Relaxed structures: I4/mmm In(001) on P63/mmc Os(0001)

3 cells of In(001) on 5 of Os(0001), with [110] along [1-100]; the film is strained by +1.1% and −2.8% in the plane and +2.2% along its normal. The learned potential PET-MAD placed the film on the substrate, for up to three pairs of terminations. DFT then relaxed up to 6 Å on each side of the interface, with the rest of the substrate held and the rest of the film rigid, and the same atoms of each slab alone.

The interface (In15Os30), relaxed in r2SCAN+rVV10:
45
Lattice="0 4.7258 0 -6.8211 -2.3629 0 0 0 35.84" pbc="T T F"
Os -6.818 -0.785 6.695
Os -4.089 -0.785 6.695
Os -5.454 1.578 6.695
Os -2.725 1.578 6.695
Os -1.361 3.941 6.695
Os -5.454 -1.574 8.782
Os -6.818 0.789 8.782
Os -4.09 0.789 8.782
Os -1.361 0.789 8.782
Os -2.726 3.152 8.782
Os -4.092 -0.787 10.962
Os -5.456 1.576 10.962
Os -2.728 1.576 10.962
Os 0.001 1.576 10.962
Os -1.364 3.938 10.962
Os -5.456 -1.572 13.161
Os -4.091 0.789 13.163
Os -1.366 0.79 13.162
Os -2.728 3.153 13.162
Os -0.002 3.153 13.163
Os -4.091 -0.789 15.304
Os -5.457 1.574 15.295
Os -2.729 1.583 15.305
Os -0.001 1.573 15.301
Os -1.363 3.946 15.303
Os -5.456 -1.578 17.378
Os -6.812 0.781 17.39
Os -4.1 0.782 17.392
Os -1.37 0.792 17.396
Os -2.718 3.156 17.398
In -5.45 -0.197 19.754
In -3.074 1.835 19.775
In -0.998 4.203 19.774
In -5.449 2.208 21.967
In -3.197 -0.288 22.094
In -0.898 2.075 22.089
In -5.464 -0.274 24.397
In -0.916 -0.274 24.397
In -3.19 2.089 24.397
In -3.19 -0.28 26.767
In -5.464 2.083 26.767
In -0.916 2.083 26.767
In -5.463 -0.275 29.156
In -0.916 -0.275 29.156
In -3.19 2.087 29.156

The strained slab of I4/mmm In(001) alone (In15), relaxed in r2SCAN+rVV10:
15
Lattice="0 4.7258 0 -6.8211 -2.3629 0 0 0 23.04" pbc="T T F"
In -5.458 -0.246 6.762
In -0.91 -0.246 6.762
In -3.184 2.117 6.762
In -3.185 -0.248 9.151
In -5.458 2.115 9.151
In -0.911 2.115 9.151
In -5.457 -0.247 11.52
In -0.91 -0.247 11.52
In -3.183 2.116 11.52
In -3.184 -0.253 13.889
In -5.457 2.11 13.889
In -0.91 2.11 13.889
In -5.457 -0.248 16.278
In -0.909 -0.248 16.278
In -3.183 2.115 16.278
